Relaxed point defects in TeSe4Cd5 (I-4)

Each is one defect in a periodic cell, named by the atoms that it adds and removes. Nearby atoms may have rearranged, and its site needn't be the most stable one. Unless it was free, the lattice is the bulk crystal's, which may come from another functional.

One Se vacancy (Cd25Se19Te5, charge -2), relaxed in r2SCAN+rVV10:
49
Lattice="0 9.7736 0 -9.7736 0 0 -4.8868 4.8868 15.4605" pbc="T T T"
Se -3.899 1.914 0.004
Se -7.859 3.917 0.01
Se -1.893 5.878 0.013
Se -5.888 7.878 0.04
Te -9.754 9.747 0.076
Cd -2.752 3.83 1.484
Cd -6.962 5.927 1.55
Cd -4.948 9.844 1.64
Cd -8.663 2.003 1.737
Cd -0.917 7.64 1.782
Te -4.824 4.876 3.026
Se -2.946 8.806 3.067
Se -10.66 2.994 3.163
Se -6.719 1.147 3.318
Se -8.808 6.607 3.337
Cd -7.713 8.748 4.531
Cd -1.973 10.774 4.565
Cd -3.88 6.937 4.726
Cd -5.962 3.323 5.162
Cd -9.564 4.445 5.276
Se -11.725 5.867 6.193
Se -5.898 7.765 6.214
Te -9.719 9.782 6.228
Se -3.876 11.69 6.183
Cd -6.853 5.257 6.958
Cd -8.974 2.588 7.279
Cd -2.895 3.884 7.714
Cd -4.985 9.794 7.694
Cd -10.773 7.715 7.84
Se -8.636 6.661 9.027
Se -7.018 10.888 9.039
Te -5.018 4.928 9.235
Se -10.75 2.974 9.319
Se -3.005 8.809 9.259
Cd -7.754 8.737 10.443
Cd -9.729 4.966 10.743
Cd -11.802 10.787 10.729
Cd -5.964 12.573 10.792
Cd -3.91 6.901 10.879
Se -11.687 5.882 12.344
Se -5.934 7.882 12.304
Te -9.704 9.743 12.309
Se -3.955 11.702 12.34
Se -7.859 13.677 12.368
Cd -6.886 5.893 13.822
Cd -12.645 13.65 13.806
Cd -4.897 9.756 13.888
Cd -10.785 7.773 14.001
Cd -8.769 11.8 14.024

One Se vacancy (Cd25Se19Te5, charge -1, atomic moments summing to 0.5 μB), relaxed in r2SCAN+rVV10:
49
Lattice="0 9.7736 0 -9.7736 0 0 -4.8868 4.8868 15.4605" pbc="T T T"
Se -3.9 1.936 0.024
Se -7.86 3.918 0.01
Se -1.905 5.855 0.029
Se -5.876 7.874 0.038
Te -9.76 9.752 0.072
Cd -2.786 3.847 1.543
Cd -6.946 5.923 1.529
Cd -4.928 9.833 1.626
Cd -8.7 2.02 1.723
Cd -0.953 7.661 1.755
Te -4.881 4.856 3.116
Se -2.957 8.803 3.105
Se -10.647 3.026 3.222
Se -6.754 1.11 3.291
Se -8.804 6.643 3.303
Cd -7.717 8.739 4.568
Cd -2.024 10.807 4.575
Cd -3.844 6.911 4.757
Cd -6.071 3.162 5.087
Cd -9.463 4.595 5.149
Se -11.638 5.851 6.197
Se -5.917 7.677 6.223
Te -9.719 9.871 6.217
Se -3.954 11.688 6.198
Cd -7.036 5.276 7.087
Cd -8.752 2.558 7.35
Cd -2.88 3.873 7.685
Cd -4.988 9.723 7.7
Cd -10.747 7.763 7.828
Se -8.651 6.678 9.048
Se -6.977 10.872 9.061
Se -10.688 2.986 9.231
Te -5.029 4.903 9.168
Se -2.988 8.81 9.243
Cd -7.756 8.741 10.493
Cd -11.77 10.817 10.682
Cd -9.743 4.951 10.755
Cd -3.922 6.896 10.84
Cd -5.947 12.59 10.813
Se -11.71 5.875 12.324
Se -5.918 7.876 12.299
Te -9.721 9.748 12.306
Se -3.927 11.702 12.318
Se -7.855 3.911 12.365
Cd -6.896 5.907 13.829
Cd -12.643 13.646 13.81
Cd -4.893 9.767 13.881
Cd -10.793 7.761 13.992
Cd -8.757 11.796 14.019

One Te vacancy (Cd25Se20Te4, charge -2), relaxed in r2SCAN+rVV10:
49
Lattice="0 9.7736 0 -9.7736 0 0 -4.8868 4.8868 15.4605" pbc="T T T"
Se -7.879 3.888 0.007
Se -1.887 5.881 0.004
Se -5.872 7.874 -0.002
Cd -8.658 1.433 0.96
Cd -1.171 8.341 0.997
Cd -2.792 3.834 1.436
Cd -6.987 5.943 1.441
Cd -4.897 9.78 1.612
Se -10.53 2.807 2.825
Se -9.014 6.98 2.829
Se -6.901 0.982 3.063
Te -4.887 4.888 3.062
Se -2.906 8.817 3.093
Cd -9.767 4.894 4.337
Cd -7.794 8.684 4.447
Cd -1.972 10.884 4.453
Cd -5.961 2.851 4.687
Cd -3.818 6.92 4.694
Se -7.935 3.934 6.126
Se -11.607 5.844 6.126
Se -5.875 7.849 6.141
Se -3.904 11.707 6.142
Te -9.774 9.775 6.188
Cd -2.844 3.89 7.614
Cd -6.937 5.898 7.612
Cd -4.891 9.778 7.711
Cd -8.725 11.786 7.849
Cd -10.832 7.767 7.852
Se -10.749 2.971 9.29
Te -4.892 4.891 9.271
Se -8.799 6.818 9.292
Se -3 8.848 9.355
Se -6.783 10.698 9.356
Cd -9.75 4.886 10.887
Cd -7.638 8.63 10.894
Cd -11.902 10.915 10.879
Cd -3.919 6.932 11.01
Cd -5.848 12.606 11.003
Te -9.777 9.772 12.338
Se -7.806 3.932 12.408
Se -11.719 5.825 12.389
Se -5.892 7.609 12.635
Se -13.647 11.927 12.624
Cd -4.88 9.773 13.859
Cd -10.8 7.744 14.009
Cd -8.748 11.789 14.014
Cd -6.656 5.334 14.497
Cd -12.863 14.224 14.473
Se -8.789 6.784 15.457

One Te vacancy (Cd25Se20Te4, charge -1, atomic moments summing to 0.5 μB), relaxed in r2SCAN+rVV10:
49
Lattice="0 9.7736 0 -9.7736 0 0 -4.8868 4.8868 15.4605" pbc="T T T"
Se -5.977 7.898 -0.001
Cd -8.821 1.473 1.046
Cd -1.002 8.272 1.11
Cd -2.786 3.885 1.423
Cd -6.991 5.885 1.428
Cd -4.896 9.779 1.574
Se -10.565 2.823 2.842
Se -8.978 6.955 2.851
Se -6.933 0.964 2.984
Te -4.888 4.89 3.041
Se -2.883 8.829 3.023
Cd -9.776 4.889 4.389
Cd -7.779 8.701 4.463
Cd -1.996 10.871 4.47
Cd -5.989 2.844 4.638
Cd -3.799 6.931 4.657
Se -3.937 1.938 6.119
Se -7.922 3.931 6.123
Se -11.626 5.847 6.128
Se -5.852 7.85 6.123
Te -9.776 9.776 6.18
Cd -2.852 3.877 7.616
Cd -6.927 5.904 7.612
Cd -4.891 9.78 7.71
Cd -8.733 11.793 7.85
Cd -10.819 7.76 7.855
Se -10.739 2.994 9.313
Te -4.889 4.89 9.282
Se -8.803 6.794 9.31
Se -2.991 8.853 9.352
Se -6.79 10.701 9.355
Cd -9.751 4.89 10.949
Cd -7.664 8.643 10.875
Cd -11.872 10.907 10.866
Cd -3.892 6.935 10.998
Cd -5.879 12.616 10.996
Te -9.773 9.775 12.377
Se -7.766 3.977 12.491
Se -11.751 5.806 12.46
Se -5.876 7.638 12.615
Se -13.666 11.902 12.606
Cd -4.881 9.77 13.89
Cd -10.733 7.708 14.025
Cd -8.811 11.839 14.025
Cd -6.499 5.473 14.414
Cd -13.004 14.067 14.356
Se -6.786 10.843 15.447
Se -8.679 6.756 15.456
Se -12.759 8.694 15.452

One interstitial Se atom (Cd25Se21Te5, charge -2), loosely relaxed in r2SCAN+rVV10:
51
Lattice="0 9.7736 0 -9.7736 0 0 -4.8868 4.8868 15.4605" pbc="T T T"
Se -4.003 1.892 0.08
Se -5.78 7.882 0.073
Te -9.766 9.763 0.186
Cd -2.866 3.884 1.392
Cd -6.916 5.893 1.386
Cd -8.756 2.119 1.634
Cd -1.024 7.648 1.643
Cd -4.889 9.771 1.661
Se -6.819 1.033 3.112
Se -1.034 2.952 3.069
Te -4.89 4.891 3.084
Se -8.743 6.813 3.073
Se -2.957 8.741 3.115
Cd -9.779 4.882 4.526
Cd -7.654 8.753 4.542
Cd -2.116 10.791 4.552
Cd -5.883 2.865 4.783
Cd -3.885 6.909 4.79
Te -9.766 9.78 6.007
Se -7.873 4.003 6.097
Se -11.671 5.774 6.107
Se -5.828 7.896 6.253
Se -3.946 11.654 6.255
Cd -10.434 7.581 7.623
Cd -9.096 11.976 7.628
Cd -2.957 3.913 7.668
Cd -6.807 5.859 7.659
Cd -4.887 9.774 8.008
Se -12.343 8.614 8.946
Se -7.192 10.945 8.962
Se -10.919 2.989 9.335
Se -8.621 6.781 9.331
Te -4.885 4.884 9.405
Cd -9.765 4.884 10.821
Cd -7.517 8.814 10.769
Se -4.889 9.749 10.834
Cd -12.029 10.717 10.755
Cd -3.948 7.147 10.889
Cd -5.819 12.392 10.893
Te -9.771 9.775 12.24
Se -11.665 6.044 12.295
Se -7.875 13.503 12.306
Se -6.07 7.437 12.706
Se -13.484 12.08 12.688
Cd -4.895 9.755 13.635
Cd -7.085 5.526 14.036
Cd -10.743 7.845 13.978
Cd -8.802 11.702 13.985
Cd -12.466 14.005 14.001
Se -12.782 8.83 15.383
Se -6.765 10.713 15.386

One interstitial Te atom (Cd25Se20Te6, charge -2), loosely relaxed in r2SCAN+rVV10:
51
Lattice="0 9.7736 0 -9.7736 0 0 -4.8868 4.8868 15.4605" pbc="T T T"
Se -7.676 3.98 0.036
Se -1.972 5.957 0.025
Cd -2.881 3.892 1.371
Cd -8.566 2.021 1.537
Cd -6.802 5.962 1.509
Cd -4.873 9.788 1.486
Cd -0.928 7.75 1.609
Se -10.61 3.061 2.819
Se -2.965 8.686 2.936
Te -4.854 4.848 3.121
Se -8.735 6.826 3.079
Se -6.742 10.729 3.097
Cd -1.726 10.717 4.051
Cd -9.783 4.88 4.556
Cd -7.623 8.71 4.589
Cd -3.967 6.981 4.705
Cd -5.771 2.789 4.841
Se -3.567 11.413 5.677
Se -1.986 5.848 6.013
Te -9.756 9.763 6.034
Se -7.929 3.827 6.059
Se -5.803 7.932 6.304
Cd -2.626 3.642 7.29
Cd -6.98 5.843 7.542
Cd -11.128 7.875 7.622
Cd -5.021 10.16 7.834
Cd -8.694 11.678 7.826
Te -5.102 3.199 8.318
Se -9.236 6.73 8.92
Se -10.703 2.945 9.203
Se -3.099 8.943 9.243
Se -7.157 10.419 9.528
Te -5.97 5.945 10.126
Cd -9.738 4.901 10.716
Cd -7.666 8.152 10.673
Cd -11.754 10.822 10.702
Cd -6.05 12.59 10.905
Cd -3.8 7.235 11.141
Te -9.691 9.663 12.232
Se -11.641 5.895 12.328
Se -3.899 11.776 12.316
Se -7.959 13.671 12.456
Se -5.747 8.173 12.791
Cd -6.825 5.971 13.731
Cd -12.612 13.689 13.754
Cd -10.727 7.791 13.948
Cd -8.832 11.697 13.933
Cd -4.721 10.066 14.163
Te -14.616 4.901 15.434
Se -8.761 6.794 15.41
Se -10.761 12.753 15.414

Cd in place of one Se atom (Cd26Se19Te5, charge +2), relaxed in r2SCAN+rVV10:
50
Lattice="0 9.7736 0 -9.7736 0 0 -4.8868 4.8868 15.4605" pbc="T T T"
Se -1.906 5.853 0.001
Cd -2.89 3.863 1.389
Cd -6.918 5.89 1.376
Cd -8.753 2.03 1.55
Cd -4.877 9.738 1.49
Cd -1.043 7.776 1.583
Se -8.772 6.851 3.019
Se -0.974 2.958 3.07
Te -4.877 4.949 3.062
Se -2.976 8.795 3.077
Se -6.829 10.726 3.059
Cd -9.97 5.081 4.438
Cd -5.652 2.791 4.533
Cd -7.736 8.729 4.528
Cd -2.067 10.787 4.503
Cd -3.812 6.921 4.722
Cd -8.422 2.798 5.364
Se -5.834 7.875 6.133
Se -11.675 5.873 6.216
Te -9.799 9.733 6.155
Se -3.887 11.676 6.199
Cd -2.848 3.86 7.609
Cd -4.867 9.762 7.725
Cd -10.851 7.744 7.891
Cd -6.726 6.295 7.964
Cd -8.873 11.491 8.14
Se -10.782 2.99 9.291
Te -4.866 4.805 9.286
Se -8.852 6.81 9.313
Se -2.999 8.797 9.305
Se -6.744 10.703 9.328
Cd -7.772 8.742 10.817
Cd -11.831 10.795 10.762
Cd -9.757 4.856 10.886
Cd -3.853 6.873 10.932
Cd -5.945 12.62 10.994
Se -11.685 5.849 12.369
Se -5.846 7.836 12.354
Te -9.801 9.79 12.382
Se -3.925 11.694 12.375
Se -7.86 13.682 12.411
Cd -6.912 5.928 13.822
Cd -12.635 13.635 13.809
Cd -4.899 9.766 13.892
Cd -10.798 7.735 13.993
Cd -8.746 11.785 14.028
Te -4.889 4.887 15.434
Se -12.747 8.795 15.426
Se -10.758 12.732 15.437
Se -8.813 6.793 15.451

Cd in place of one Se atom (Cd26Se19Te5, charge +4), relaxed in r2SCAN+rVV10:
50
Lattice="0 9.7736 0 -9.7736 0 0 -4.8868 4.8868 15.4605" pbc="T T T"
Se -3.915 1.942 0
Se -1.847 5.92 0.021
Cd -8.776 2.117 1.272
Cd -3.037 4.011 1.256
Cd -6.874 5.927 1.368
Cd -4.712 9.682 1.391
Cd -1.03 7.841 1.614
Se -8.755 6.853 2.997
Se -6.867 10.695 3.005
Se -1.003 2.95 3.078
Te -4.872 5.012 3.115
Se -2.971 8.793 3.135
Cd -5.38 2.634 4.289
Cd -10.232 5.217 4.265
Cd -8.859 1.818 4.445
Cd -7.688 8.578 4.592
Cd -2.173 10.735 4.642
Cd -3.81 6.948 4.824
Se -5.805 7.902 6.207
Se -11.645 5.926 6.269
Te -9.768 9.719 6.271
Se -3.928 11.727 6.276
Cd -2.847 3.917 7.642
Cd -4.867 9.787 7.792
Cd -6.68 6.334 8.054
Cd -10.896 7.636 8.117
Cd -8.934 11.366 8.413
Se -10.808 3.03 9.319
Te -4.84 4.83 9.329
Se -8.805 6.831 9.385
Se -2.999 8.856 9.362
Se -6.703 10.719 9.405
Cd -11.832 10.851 10.826
Cd -9.745 4.86 10.916
Cd -7.73 8.764 10.891
Cd -3.852 6.906 10.967
Cd -5.945 12.675 11.035
Se -7.862 3.938 12.441
Se -11.674 5.874 12.366
Se -5.817 7.859 12.406
Te -9.774 9.838 12.394
Se -3.926 11.749 12.399
Cd -6.911 5.955 13.81
Cd -12.604 13.67 13.794
Cd -10.758 7.746 13.931
Cd -4.879 9.816 13.873
Cd -8.711 11.806 14.038
Te -4.899 4.873 15.405
Se -12.668 8.895 15.357
Se -10.744 12.758 15.435

Cd in place of one Se atom (Cd26Se19Te5, charge -2), loosely relaxed in r2SCAN+rVV10:
50
Lattice="0 9.7736 0 -9.7736 0 0 -4.8868 4.8868 15.4605" pbc="T T T"
Se -3.863 2.003 0.016
Se -1.896 5.832 -0.001
Te -9.757 0.08 0.068
Cd -4.797 9.734 1.424
Cd -6.841 5.863 1.454
Cd -2.691 3.862 1.608
Cd -0.99 7.73 1.605
Cd -8.748 2.15 1.724
Se -6.693 0.976 2.931
Se -8.764 6.795 3.026
Te -4.835 4.824 3.098
Se -2.901 8.851 3.053
Se -10.529 3.203 3.342
Cd -7.645 8.787 4.382
Cd -1.731 10.795 4.467
Cd -3.881 6.954 4.644
Cd -5.642 2.62 4.79
Cd -9.484 5.316 5.186
Se -5.821 7.955 6.121
Se -2.089 5.879 6.239
Te -9.688 9.547 6.179
Se -3.583 11.528 6.206
Cd -7.579 3.571 6.271
Cd -7.577 6.208 7.13
Cd -3.026 3.869 7.68
Cd -4.915 9.83 7.732
Cd -10.959 7.725 7.903
Cd -8.889 11.686 7.866
Te -5.27 4.983 8.963
Se -10.889 2.956 9.311
Se -6.842 10.689 9.337
Se -8.913 6.848 9.365
Se -3.073 8.808 9.37
Cd -9.818 4.825 10.828
Cd -3.996 6.743 10.764
Cd -7.708 8.698 10.797
Cd -11.897 10.825 10.802
Cd -5.944 12.734 10.774
Se -11.769 5.862 12.321
Se -5.816 7.792 12.394
Te -9.8 9.765 12.354
Se -4.022 11.798 12.368
Se -7.863 13.682 12.377
Cd -6.919 5.889 13.854
Cd -4.882 9.796 13.87
Cd -12.657 13.674 13.854
Cd -10.799 7.713 13.983
Cd -8.714 11.751 13.985
Se -12.733 8.814 15.416
Se -10.732 12.698 15.4

Cd in place of one Se atom (Cd26Se19Te5, charge -1, atomic moments summing to 0.5 μB), relaxed in r2SCAN+rVV10:
50
Lattice="0 9.7736 0 -9.7736 0 0 -4.8868 4.8868 15.4605" pbc="T T T"
Se -3.867 2.006 0.015
Se -1.896 5.824 0.002
Te -9.759 0.082 0.058
Cd -6.843 5.863 1.45
Cd -4.793 9.744 1.431
Cd -2.697 3.857 1.61
Cd -0.998 7.742 1.59
Cd -8.769 2.156 1.711
Se -6.722 0.968 2.922
Se -8.765 6.817 3.006
Te -4.849 4.819 3.114
Se -2.906 8.846 3.061
Se -10.534 3.216 3.344
Cd -7.649 8.785 4.391
Cd -1.758 10.815 4.459
Cd -5.639 2.577 4.744
Cd -3.876 6.947 4.655
Cd -9.461 5.356 5.154
Se -5.825 7.954 6.123
Se -2.062 5.883 6.237
Te -9.714 9.554 6.165
Se -3.612 11.549 6.212
Cd -7.583 3.555 6.275
Cd -7.57 6.209 7.147
Cd -3.015 3.886 7.687
Cd -4.913 9.822 7.733
Cd -10.964 7.731 7.912
Cd -8.856 11.589 7.901
Te -5.27 4.975 8.964
Se -10.848 2.956 9.281
Se -8.918 6.849 9.362
Se -3.075 8.817 9.373
Se -6.812 10.684 9.365
Cd -9.812 4.83 10.834
Cd -3.995 6.747 10.764
Cd -7.728 8.698 10.807
Cd -11.875 10.828 10.79
Cd -5.937 12.745 10.797
Se -11.771 5.852 12.319
Se -5.822 7.797 12.385
Te -9.805 9.772 12.365
Se -4.003 11.789 12.361
Se -7.865 13.685 12.384
Cd -6.92 5.898 13.851
Cd -4.88 9.791 13.863
Cd -12.655 13.667 13.859
Cd -10.803 7.711 13.979
Cd -8.716 11.755 13.996
Se -12.735 8.815 15.414
Se -10.729 12.706 15.414

Cd in place of one Te atom (Cd26Se20Te4, charge -2), loosely relaxed in r2SCAN+rVV10:
50
Lattice="0 9.7736 0 -9.7736 0 0 -4.8868 4.8868 15.4605" pbc="T T T"
Cd -0.079 0.032 0.076
Se -7.908 3.782 0.113
Se -1.887 5.991 0.098
Cd -2.79 3.814 1.331
Cd -6.961 5.925 1.355
Cd -4.88 9.788 1.457
Cd -8.589 1.639 1.764
Cd -1.061 8.024 1.794
Se -10.68 2.954 3.031
Te -4.866 4.876 2.988
Se -8.808 6.793 3.093
Se -3.122 8.829 3.23
Se -6.578 10.715 3.303
Cd -2.059 10.879 4.5
Cd -9.784 4.863 4.606
Cd -7.715 8.691 4.552
Cd -3.916 6.842 4.742
Cd -5.866 2.982 4.789
Te -9.788 9.792 6.124
Se -3.887 1.977 6.229
Se -7.872 3.936 6.225
Se -11.692 5.865 6.195
Se -5.867 7.806 6.245
Cd -2.886 3.919 7.686
Cd -6.927 5.899 7.716
Cd -4.889 9.789 7.695
Cd -10.817 7.796 7.787
Cd -8.758 11.777 7.809
Se -10.782 2.927 9.244
Se -8.819 6.891 9.261
Se -2.969 8.856 9.261
Se -6.811 10.727 9.253
Te -4.896 4.905 9.366
Cd -9.838 4.924 10.698
Cd -7.762 8.792 10.806
Cd -11.82 10.815 10.809
Cd -3.907 7.033 10.945
Cd -5.91 12.564 10.951
Se -8.037 13.509 12.185
Se -11.633 6.018 12.258
Se -5.91 7.86 12.425
Te -9.803 9.779 12.447
Se -13.69 11.708 12.449
Cd -6.691 5.496 13.603
Cd -12.876 13.987 13.706
Cd -4.899 9.761 14.023
Cd -10.773 7.726 14.142
Cd -8.802 11.827 14.132
Se -8.635 6.696 15.325
Se -10.93 12.849 15.365

Cd in place of one Te atom (Cd26Se20Te4, charge +1, atomic moments summing to 0.4 μB), loosely relaxed in r2SCAN+rVV10:
50
Lattice="0 9.7736 0 -9.7736 0 0 -4.8868 4.8868 15.4605" pbc="T T T"
Se -3.877 1.894 0.048
Se -1.922 5.911 0.029
Se -5.932 7.86 0.006
Cd -9.707 9.723 0.031
Cd -2.86 3.908 1.46
Cd -6.941 5.892 1.473
Cd -4.902 9.733 1.558
Cd -1.14 7.825 1.708
Cd -8.61 2.236 1.81
Se -0.998 2.924 3.068
Te -4.91 4.866 3.096
Se -8.859 6.798 3.051
Se -6.824 10.682 3.116
Se -3.064 8.802 3.189
Cd -9.795 4.875 4.633
Cd -7.806 8.679 4.578
Cd -2.034 10.777 4.597
Cd -5.929 2.846 4.751
Cd -3.898 6.865 4.792
Se -7.881 3.901 6.18
Se -11.688 5.849 6.201
Se -5.887 7.858 6.195
Te -9.781 9.768 6.214
Se -3.927 11.703 6.189
Cd -6.936 5.905 7.62
Cd -2.859 3.857 7.651
Cd -4.902 9.781 7.725
Cd -10.818 7.743 7.847
Cd -8.747 11.796 7.84
Se -10.75 2.955 9.288
Te -4.902 4.891 9.263
Se -8.788 6.82 9.274
Se -2.986 8.824 9.284
Se -6.796 10.758 9.297
Cd -7.73 8.757 10.723
Cd -9.722 4.87 10.776
Cd -11.812 10.801 10.751
Cd -3.85 6.904 10.87
Cd -5.868 12.637 10.904
Se -11.615 5.933 12.298
Se -5.817 7.859 12.385
Te -9.763 9.779 12.373
Se -13.678 11.733 12.423
Se -7.839 13.631 12.398
Cd -7.155 6.021 13.616
Cd -12.54 13.737 13.718
Cd -4.917 9.815 13.939
Cd -10.743 7.746 14.013
Cd -8.799 11.779 14.057
Se -12.74 8.777 15.422

Cd in place of one Te atom (Cd26Se20Te4, charge -1, atomic moments summing to 0.5 μB), relaxed in r2SCAN+rVV10:
50
Lattice="0 9.7736 0 -9.7736 0 0 -4.8868 4.8868 15.4605" pbc="T T T"
Se -1.994 5.93 0.041
Se -7.802 3.854 0.054
Cd -9.758 9.781 0.446
Cd -2.868 3.758 1.318
Cd -6.916 6.023 1.331
Cd -4.903 9.783 1.38
Cd -1.115 7.756 1.822
Cd -8.664 2.033 1.85
Te -4.891 4.888 2.969
Se -1.012 3.042 3.122
Se -8.783 6.752 3.119
Se -3.135 8.813 3.162
Se -6.643 10.75 3.189
Cd -7.718 8.73 4.512
Cd -2.074 10.828 4.505
Cd -9.776 4.895 4.71
Cd -3.915 6.841 4.731
Cd -5.866 2.954 4.753
Te -9.784 9.78 6.11
Se -3.896 1.975 6.22
Se -7.835 3.927 6.238
Se -11.728 5.864 6.228
Se -5.883 7.808 6.211
Cd -2.89 3.895 7.727
Cd -6.895 5.902 7.734
Cd -4.897 9.779 7.674
Cd -10.779 7.776 7.793
Cd -8.781 11.779 7.794
Se -2.942 8.873 9.219
Se -6.849 10.678 9.224
Se -10.746 2.951 9.289
Se -8.818 6.84 9.294
Te -4.889 4.896 9.415
Cd -9.787 4.897 10.816
Cd -7.781 8.763 10.81
Cd -11.775 10.792 10.791
Cd -3.82 7.067 10.921
Cd -5.967 12.497 10.909
Se -11.655 5.95 12.339
Se -7.92 13.596 12.327
Se -5.85 7.901 12.393
Se -3.944 11.628 12.378
Te -9.79 9.774 12.474
Cd -13.351 4.262 13.481
Cd -6.223 5.486 13.499
Cd -4.897 9.771 14.045
Cd -10.647 7.651 14.139
Cd -8.931 11.901 14.131
Se -8.472 6.596 15.276
Se -11.1 12.958 15.28

One interstitial Cd atom (Cd51Se40Te10, charge +2), relaxed in r2SCAN+rVV10:
101
Lattice="-9.7736 -9.7736 -6.1842 -14.6605 4.8868 -3.0921 9.7736 0 -12.3684" pbc="T T T"
Se -7.874 -5.881 -18.556
Se -11.717 -3.983 -18.597
Se -3.904 -7.849 -18.549
Cd -6.778 -3.927 -17.226
Cd -12.64 -5.955 -17.114
Cd -2.859 -5.914 -17.091
Cd -10.766 -2.056 -17.147
Cd 1.01 -7.757 -16.942
Se -10.758 -6.862 -15.494
Se -0.963 -6.816 -15.459
Te -14.686 -4.946 -15.494
Se -8.793 -3.009 -15.452
Se 0.995 -2.969 -15.457
Se -2.962 -0.986 -15.453
Se -6.78 0.995 -15.472
Te -4.884 -4.89 -15.436
Se -12.715 -0.993 -15.448
Cd -2.041 -8.734 -14.01
Cd -0.073 -4.844 -13.975
Cd -7.588 -0.99 -14.004
Cd 2.022 -1.006 -14.016
Cd -2.019 1.014 -14.018
Cd -9.736 -5.097 -13.887
Cd -19.549 -4.864 -13.885
Cd -10.727 -1.974 -13.92
Cd -5.901 -6.931 -13.817
Cd -13.838 -2.932 -13.806
Cd -3.825 -2.866 -13.82
Cd 5.937 -2.834 -13.818
Cd -5.893 2.87 -13.811
Se -3.909 -7.862 -12.365
Se -17.635 -5.864 -12.358
Se 3.935 -1.883 -12.393
Te -0.002 -0.012 -12.375
Se -3.912 1.893 -12.383
Se -7.852 3.912 -12.372
Se -7.82 -5.887 -12.321
Se -11.706 -3.905 -12.337
Se -1.901 -3.927 -12.338
Se -15.687 -1.888 -12.327
Se -5.822 -1.948 -12.343
Te -9.72 0.086 -12.309
Cd -2.898 -5.907 -10.91
Cd -16.713 -3.873 -10.903
Cd -6.893 -3.874 -10.894
Cd 2.825 -3.708 -10.908
Cd -12.698 -6.04 -10.808
Cd -14.671 0.022 -10.801
Cd -4.858 -0.004 -10.819
Cd 4.89 0.023 -10.814
Cd -8.732 -7.782 -10.701
Cd -1.031 -2.011 -10.724
Cd 1.046 1.986 -10.736
Cd -10.792 -1.993 -10.561
Cd -8.629 2.226 -10.531
Se -10.722 -6.801 -9.271
Te -14.673 -4.86 -9.258
Se -18.581 -2.974 -9.27
Se -8.775 -2.988 -9.259
Se 0.958 -2.955 -9.255
Se -2.972 -0.992 -9.265
Se 2.978 0.969 -9.264
Se -10.762 2.98 -9.253
Se -6.797 -8.806 -9.244
Te -4.89 -4.892 -9.25
Se -12.77 -0.944 -9.239
Se -6.772 0.941 -9.245
Cd -17.508 -1.027 -7.862
Cd -11.796 -8.747 -7.816
Cd -19.541 -4.919 -7.772
Cd -7.748 -1.039 -7.786
Cd 2.028 -1.006 -7.811
Cd -11.789 1.037 -7.777
Cd -2.014 0.981 -7.815
Cd -9.774 -4.891 -7.702
Cd -15.676 -6.928 -7.633
Cd -5.917 -6.915 -7.621
Cd -13.612 -2.859 -7.608
Cd -3.857 -2.867 -7.623
Cd -5.922 2.852 -7.595
Se -7.856 -5.865 -6.171
Se -11.685 -3.918 -6.159
Se -1.912 -3.897 -6.169
Se -15.633 -1.888 -6.197
Se -5.849 -1.921 -6.181
Te -9.768 -0.009 -6.169
Te 0.009 -0.005 -6.17
Se -13.689 1.924 -6.18
Se -3.905 1.896 -6.2
Cd -6.922 -3.857 -4.753
Cd -12.629 3.853 -4.722
Cd -14.626 0.006 -4.636
Cd -4.888 -0.013 -4.627
Cd -10.793 -2.028 -4.534
Cd -1.022 -2.019 -4.529
Cd -8.739 2.016 -4.54
Te -4.849 -4.83 -3.131
Se -2.963 -0.961 -3.087
Se -6.793 0.979 -3.088
Se -10.745 2.944 -3.107
Te -14.665 4.876 -3.099
